Relaxed structures from a DFT study of AlCl3 adsorbed on α-quartz SiO2(0001) with 9.7 F per nm²

They can include metastable forms and reference structures, such as a clean host or a free molecule. Learned potentials proposed many of the starting structures, and made any amorphous part.

A slab (AlCl3F14H14O70Si35), relaxed in r2SCAN+rVV10 with the first 56 atoms held:
137
Lattice="12.8783 0 0 -6.4392 11.153 0 0 0 31" pbc="T T F"
O 4.898 0.035 5
H 0.004 0.703 5.009
O 0.299 1.628 5
H 8.283 2.296 5.009
O 8.578 3.221 5
H 3.683 3.89 5.009
O 3.978 4.815 5
H -0.916 5.483 5.009
O -0.621 6.408 5
H 7.363 7.076 5.009
O 7.658 8.001 5
H 2.764 8.669 5.009
O 3.058 9.595 5
H -1.836 10.263 5.009
H 6.634 0.006 5.192
H 2.035 1.599 5.192
H 10.314 3.192 5.192
H 5.714 4.786 5.192
H 1.115 6.379 5.192
H -3.485 7.972 5.192
H 4.794 9.565 5.192
O 7.541 0.274 5.441
O 2.942 1.867 5.441
O -1.658 3.46 5.441
O 6.621 5.053 5.441
O 2.022 6.647 5.441
O -2.578 8.24 5.441
O 5.701 9.833 5.441
Si 4.106 0.968 6.098
Si -0.493 2.562 6.098
Si 7.786 4.155 6.098
Si 3.187 5.748 6.098
Si -1.413 7.341 6.098
Si 6.866 8.935 6.098
Si 2.267 10.528 6.098
O 9.677 0.513 6.697
O 5.077 2.107 6.697
O 0.478 3.7 6.697
O 8.757 5.293 6.697
O 4.157 6.887 6.697
O -0.442 8.48 6.697
O -5.042 10.073 6.697
O -0.869 1.538 7.291
O 7.41 3.131 7.291
O 2.81 4.724 7.291
O -1.789 6.317 7.291
O 6.49 7.911 7.291
O 1.891 9.504 7.291
O -2.709 11.097 7.291
Si 10.744 0.739 7.89
Si 6.144 2.333 7.89
Si 1.545 3.926 7.89
Si -3.054 5.519 7.89
Si 5.224 7.113 7.89
Si 0.625 8.706 7.89
Si -3.974 10.299 7.89
O 6.637 0.92 8.491
O 2.04 2.515 8.491
O 10.314 4.109 8.5
O 5.72 5.702 8.492
O 1.136 7.294 8.477
O -3.485 8.887 8.494
O 4.8 10.481 8.491
O 10.049 1.576 9.088
O 5.448 3.169 9.085
O 0.844 4.763 9.083
O 9.125 6.356 9.087
O 4.527 7.951 9.085
O -0.072 9.538 9.089
O -4.678 11.136 9.082
Si 1.71 1.477 9.686
Si 9.99 3.068 9.693
Si 5.388 4.664 9.686
Si 0.807 6.261 9.675
Si -3.813 7.851 9.69
Si 4.476 9.445 9.689
Si -0.127 11.035 9.688
O 4.842 0.138 10.297
O 0.242 1.749 10.297
O 8.521 3.321 10.311
O 3.919 4.919 10.294
O -0.664 6.546 10.272
O 7.606 8.108 10.321
O 3.01 9.711 10.305
O 7.401 0.076 10.867
O 2.798 1.663 10.865
O -1.806 3.27 10.88
O 6.478 4.856 10.867
O 1.885 6.451 10.861
O -2.718 8.043 10.866
O 5.568 9.641 10.864
Si 4.108 0.958 11.486
Si -0.488 2.561 11.49
Si 7.769 4.13 11.491
Si 3.193 5.744 11.484
Si -1.389 7.36 11.46
Si 6.866 8.932 11.504
Si 2.273 10.529 11.491
O 9.687 0.511 12.095
O 5.092 2.09 12.077
O 0.483 3.699 12.094
O 8.767 5.26 12.097
O 4.181 6.872 12.07
O -0.429 8.483 12.095
O -5.03 10.06 12.108
O -1.757 6.311 12.643
O -0.872 1.555 12.688
O 7.387 3.146 12.703
O 2.807 4.739 12.683
O 6.471 7.931 12.702
O 1.892 9.521 12.691
O -2.709 11.105 12.686
Si 10.804 0.657 13.249
Si 1.606 3.843 13.244
Si -2.947 5.412 13.173
Si 6.178 2.25 13.258
Si 5.255 7.053 13.264
Si 0.691 8.625 13.25
Si -3.907 10.208 13.256
F 2.17 2.427 13.632
F 1.249 7.206 13.632
F -3.325 8.794 13.634
F 4.934 10.399 13.642
F 6.754 0.846 13.668
F 10.458 4.05 13.721
F 5.82 5.649 13.693
F 9.292 6.176 14.445
F 10.173 1.296 14.524
F 5.497 2.882 14.508
F 0.972 4.472 14.524
F 4.535 7.709 14.481
F 0.055 9.249 14.53
F -4.524 10.836 14.542
Cl 7.276 7.698 16.161
Cl 7.955 4.176 16.292
Al 8.671 6.143 16.307
Cl -2.385 6.529 17.241

A slab (AlCl3F14H14O70Si35), relaxed in r2SCAN+rVV10 with the first 56 atoms held:
137
Lattice="12.8783 0 0 -6.4392 11.153 0 0 0 31" pbc="T T F"
O 4.898 0.035 5
H 0.004 0.703 5.009
O 0.299 1.628 5
H 8.283 2.296 5.009
O 8.578 3.221 5
H 3.683 3.89 5.009
O 3.978 4.815 5
H -0.916 5.483 5.009
O -0.621 6.408 5
H 7.363 7.076 5.009
O 7.658 8.001 5
H 2.764 8.669 5.009
O 3.058 9.595 5
H -1.836 10.263 5.009
H 6.634 0.006 5.192
H 2.035 1.599 5.192
H 10.314 3.192 5.192
H 5.714 4.786 5.192
H 1.115 6.379 5.192
H -3.485 7.972 5.192
H 4.794 9.565 5.192
O 7.541 0.274 5.441
O 2.942 1.867 5.441
O -1.658 3.46 5.441
O 6.621 5.053 5.441
O 2.022 6.647 5.441
O -2.578 8.24 5.441
O 5.701 9.833 5.441
Si 4.106 0.968 6.098
Si -0.493 2.562 6.098
Si 7.786 4.155 6.098
Si 3.187 5.748 6.098
Si -1.413 7.341 6.098
Si 6.866 8.935 6.098
Si 2.267 10.528 6.098
O 9.677 0.513 6.697
O 5.077 2.107 6.697
O 0.478 3.7 6.697
O 8.757 5.293 6.697
O 4.157 6.887 6.697
O -0.442 8.48 6.697
O -5.042 10.073 6.697
O -0.869 1.538 7.291
O 7.41 3.131 7.291
O 2.81 4.724 7.291
O -1.789 6.317 7.291
O 6.49 7.911 7.291
O 1.891 9.504 7.291
O -2.709 11.097 7.291
Si 10.744 0.739 7.89
Si 6.144 2.333 7.89
Si 1.545 3.926 7.89
Si -3.054 5.519 7.89
Si 5.224 7.113 7.89
Si 0.625 8.706 7.89
Si -3.974 10.299 7.89
O 6.639 0.922 8.492
O 2.036 2.516 8.499
O 10.316 4.105 8.488
O 5.723 5.702 8.488
O 1.118 7.295 8.491
O -3.477 8.886 8.486
O 4.803 10.481 8.491
O 10.04 1.572 9.083
O 5.446 3.172 9.085
O 0.847 4.765 9.085
O 9.13 6.356 9.087
O 4.526 7.949 9.086
O -0.075 9.544 9.084
O -4.665 11.13 9.089
Si 1.707 1.47 9.687
Si 9.979 3.067 9.681
Si 5.405 4.667 9.688
Si 0.792 6.26 9.689
Si -3.8 7.852 9.687
Si 4.477 9.445 9.689
Si -0.126 11.039 9.689
O 4.845 0.161 10.301
O 0.225 1.705 10.28
O 8.515 3.325 10.296
O 3.94 4.939 10.309
O -0.666 6.522 10.319
O 7.612 8.116 10.3
O 3.011 9.712 10.303
O 7.403 0.076 10.866
O 2.781 1.671 10.883
O -1.807 3.255 10.86
O 6.492 4.863 10.865
O 1.889 6.454 10.862
O -2.709 8.051 10.862
O 5.567 9.634 10.866
Si 4.106 0.97 11.491
Si -0.508 2.528 11.46
Si 7.795 4.149 11.491
Si 3.206 5.771 11.482
Si -1.408 7.347 11.501
Si 6.877 8.931 11.49
Si 2.274 10.527 11.492
O 0.513 3.656 12.021
O 9.692 0.507 12.096
O 5.069 2.115 12.096
O 8.791 5.265 12.087
O 4.167 6.896 12.111
O -0.43 8.478 12.106
O -5.026 10.065 12.093
O -0.872 1.558 12.691
O 7.401 3.141 12.685
O 2.812 4.748 12.68
O -1.797 6.341 12.697
O 6.499 7.918 12.685
O 1.895 9.515 12.687
O -2.713 11.118 12.691
Si 6.195 2.251 13.245
Si 1.612 3.834 13.16
Si -3.913 10.215 13.25
Si 10.803 0.657 13.255
Si -3.002 5.453 13.267
Si 5.293 7.038 13.261
Si 0.692 8.624 13.256
F 6.754 0.832 13.627
F 5.842 5.617 13.646
F 1.269 7.206 13.628
F -3.34 8.807 13.647
F 4.941 10.402 13.646
F 2.131 2.487 13.749
F 10.463 4.057 13.694
F 0.826 4.562 14.371
F 10.169 1.293 14.529
F 5.567 2.878 14.528
F 9.177 6.1 14.5
F 4.675 7.684 14.537
F 0.078 9.262 14.538
F -4.55 10.855 14.522
Cl -0.854 6.37 16.178
Al 0.667 4.935 16.289
Cl 2.639 5.572 16.572
Cl 0.143 3.01 16.903

A slab (AlCl3F14H14O70Si35), relaxed in r2SCAN+rVV10 with the first 56 atoms held:
137
Lattice="12.8783 0 0 -6.4392 11.153 0 0 0 31" pbc="T T F"
O 4.898 0.035 5
H 0.004 0.703 5.009
O 0.299 1.628 5
H 8.283 2.296 5.009
O 8.578 3.221 5
H 3.683 3.89 5.009
O 3.978 4.815 5
H -0.916 5.483 5.009
O -0.621 6.408 5
H 7.363 7.076 5.009
O 7.658 8.001 5
H 2.764 8.669 5.009
O 3.058 9.595 5
H -1.836 10.263 5.009
H 6.634 0.006 5.192
H 2.035 1.599 5.192
H 10.314 3.192 5.192
H 5.714 4.786 5.192
H 1.115 6.379 5.192
H -3.485 7.972 5.192
H 4.794 9.565 5.192
O 7.541 0.274 5.441
O 2.942 1.867 5.441
O -1.658 3.46 5.441
O 6.621 5.053 5.441
O 2.022 6.647 5.441
O -2.578 8.24 5.441
O 5.701 9.833 5.441
Si 4.106 0.968 6.098
Si -0.493 2.562 6.098
Si 7.786 4.155 6.098
Si 3.187 5.748 6.098
Si -1.413 7.341 6.098
Si 6.866 8.935 6.098
Si 2.267 10.528 6.098
O 9.677 0.513 6.697
O 5.077 2.107 6.697
O 0.478 3.7 6.697
O 8.757 5.293 6.697
O 4.157 6.887 6.697
O -0.442 8.48 6.697
O -5.042 10.073 6.697
O -0.869 1.538 7.291
O 7.41 3.131 7.291
O 2.81 4.724 7.291
O -1.789 6.317 7.291
O 6.49 7.911 7.291
O 1.891 9.504 7.291
O -2.709 11.097 7.291
Si 10.744 0.739 7.89
Si 6.144 2.333 7.89
Si 1.545 3.926 7.89
Si -3.054 5.519 7.89
Si 5.224 7.113 7.89
Si 0.625 8.706 7.89
Si -3.974 10.299 7.89
O 6.629 0.919 8.489
O 2.041 2.518 8.499
O 10.345 4.11 8.48
O 5.705 5.702 8.502
O 1.121 7.295 8.488
O -3.484 8.884 8.492
O 4.794 10.477 8.484
O 10.054 1.577 9.087
O 5.445 3.17 9.088
O 0.846 4.766 9.086
O 9.131 6.345 9.089
O 4.509 7.947 9.078
O -0.073 9.544 9.088
O -4.661 11.138 9.086
Si 1.72 1.476 9.692
Si 10.015 3.077 9.679
Si 5.396 4.661 9.701
Si 0.794 6.262 9.686
Si -3.818 7.842 9.683
Si 4.458 9.441 9.68
Si -0.128 11.04 9.692
O 4.851 0.154 10.327
O 0.244 1.713 10.296
O 8.548 3.36 10.274
O 3.938 4.912 10.349
O -0.668 6.535 10.31
O 7.574 8.069 10.264
O 2.996 9.713 10.3
O 7.406 0.098 10.861
O 2.799 1.682 10.881
O -1.776 3.259 10.864
O 6.498 4.856 10.865
O 1.89 6.456 10.86
O -2.74 8.038 10.874
O 5.551 9.625 10.853
Si 6.865 8.912 11.449
Si 4.109 0.976 11.507
Si -0.485 2.523 11.487
Si 7.812 4.151 11.476
Si 3.197 5.769 11.502
Si -1.416 7.354 11.49
Si 2.271 10.543 11.487
O -4.993 10.039 11.976
O 9.698 0.513 12.09
O 5.071 2.111 12.132
O 0.539 3.621 12.085
O 8.78 5.279 12.101
O 4.175 6.897 12.105
O -0.452 8.5 12.092
O 7.446 3.099 12.638
O -0.862 1.532 12.696
O 2.769 4.797 12.729
O -1.785 6.345 12.692
O 6.5 7.941 12.682
O 1.873 9.547 12.688
O -2.754 11.139 12.707
Si 0.667 8.655 13.244
Si -4 10.275 13.221
Si 10.805 0.644 13.256
Si 6.226 2.264 13.251
Si 1.499 4.026 13.292
Si -2.979 5.433 13.251
Si 5.305 7.038 13.251
F 10.487 4.025 13.634
F 5.88 5.622 13.619
F 1.25 7.245 13.625
F 4.921 10.379 13.642
F 6.756 0.848 13.675
F -3.472 8.912 13.789
F 2.086 2.683 14.012
F -4.829 11.012 14.323
F 0.68 4.747 14.398
F 10.171 1.28 14.531
F 5.662 2.995 14.506
F 9.268 6.056 14.534
F 4.685 7.657 14.54
F 0.034 9.273 14.527
Cl 3.923 0.884 16.025
Al 2.504 2.421 16.009
Cl 3.236 4.367 16.274
Cl 0.544 2.019 16.598

A slab (F14H14O70Si35), relaxed in r2SCAN+rVV10 with the first 56 atoms held:
133
Lattice="12.8783 0 0 -6.4392 11.153 0 0 0 27" pbc="T T F"
O 4.898 0.035 5
H 0.004 0.703 5.009
O 0.299 1.628 5
H 8.283 2.296 5.009
O 8.578 3.221 5
H 3.683 3.89 5.009
O 3.978 4.815 5
H -0.916 5.483 5.009
O -0.621 6.408 5
H 7.363 7.076 5.009
O 7.658 8.001 5
H 2.764 8.669 5.009
O 3.058 9.595 5
H -1.836 10.263 5.009
H 6.634 0.006 5.192
H 2.035 1.599 5.192
H 10.314 3.192 5.192
H 5.714 4.786 5.192
H 1.115 6.379 5.192
H -3.485 7.972 5.192
H 4.794 9.565 5.192
O 7.541 0.274 5.441
O 2.942 1.867 5.441
O -1.658 3.46 5.441
O 6.621 5.053 5.441
O 2.022 6.647 5.441
O -2.578 8.24 5.441
O 5.701 9.833 5.441
Si 4.106 0.968 6.098
Si -0.493 2.562 6.098
Si 7.786 4.155 6.098
Si 3.187 5.748 6.098
Si -1.413 7.341 6.098
Si 6.866 8.935 6.098
Si 2.267 10.528 6.098
O 9.677 0.513 6.697
O 5.077 2.107 6.697
O 0.478 3.7 6.697
O 8.757 5.293 6.697
O 4.157 6.887 6.697
O -0.442 8.48 6.697
O -5.042 10.073 6.697
O -0.869 1.538 7.291
O 7.41 3.131 7.291
O 2.81 4.724 7.291
O -1.789 6.317 7.291
O 6.49 7.911 7.291
O 1.891 9.504 7.291
O -2.709 11.097 7.291
Si 10.744 0.739 7.89
Si 6.144 2.333 7.89
Si 1.545 3.926 7.89
Si -3.054 5.519 7.89
Si 5.224 7.113 7.89
Si 0.625 8.706 7.89
Si -3.974 10.299 7.89
O 6.64 0.922 8.491
O 2.041 2.514 8.491
O 10.32 4.108 8.49
O 5.72 5.702 8.49
O 1.12 7.295 8.492
O -3.479 8.887 8.49
O 4.801 10.481 8.491
O 10.045 1.575 9.085
O 5.446 3.17 9.086
O 0.848 4.762 9.086
O 9.126 6.355 9.086
O 4.526 7.949 9.086
O -0.073 9.543 9.085
O -4.672 11.135 9.086
Si 1.715 1.477 9.687
Si 9.994 3.07 9.687
Si 5.395 4.665 9.687
Si 0.796 6.257 9.689
Si -3.804 7.85 9.687
Si 4.475 9.444 9.688
Si -0.124 11.037 9.687
O 4.849 0.15 10.304
O 0.249 1.741 10.303
O 8.528 3.336 10.303
O 3.93 4.93 10.305
O -0.67 6.52 10.306
O 7.608 8.115 10.303
O 3.009 9.709 10.304
O 7.404 0.077 10.866
O 2.804 1.67 10.866
O -1.795 3.262 10.865
O 6.484 4.857 10.865
O 1.885 6.45 10.867
O -2.715 8.043 10.865
O 5.564 9.635 10.867
Si 4.112 0.966 11.49
Si -0.488 2.558 11.489
Si 7.792 4.153 11.489
Si 3.192 5.746 11.491
Si -1.408 7.34 11.49
Si 6.872 8.931 11.49
Si 2.272 10.525 11.49
O 9.687 0.505 12.098
O 5.086 2.1 12.099
O 0.487 3.692 12.096
O 8.767 5.286 12.096
O 4.167 6.878 12.103
O -0.433 8.474 12.096
O -5.032 10.064 12.097
O -0.868 1.549 12.688
O 7.411 3.143 12.687
O 2.81 4.735 12.688
O -1.791 6.333 12.691
O 6.493 7.92 12.688
O 1.89 9.516 12.688
O -2.708 11.108 12.687
Si 10.809 0.651 13.245
Si 6.209 2.245 13.245
Si 1.608 3.837 13.244
Si -2.992 5.433 13.245
Si 5.292 7.022 13.247
Si 0.687 8.619 13.244
Si -3.91 10.209 13.244
F 6.776 0.832 13.639
F 2.175 2.424 13.639
F 10.457 4.021 13.639
F 5.86 5.608 13.639
F 1.253 7.206 13.64
F -3.342 8.796 13.637
F 4.938 10.391 13.639
F 10.183 1.277 14.531
F 5.584 2.871 14.532
F 0.981 4.463 14.53
F 9.257 6.055 14.532
F 4.671 7.647 14.536
F 0.059 9.246 14.529
F -4.535 10.834 14.531
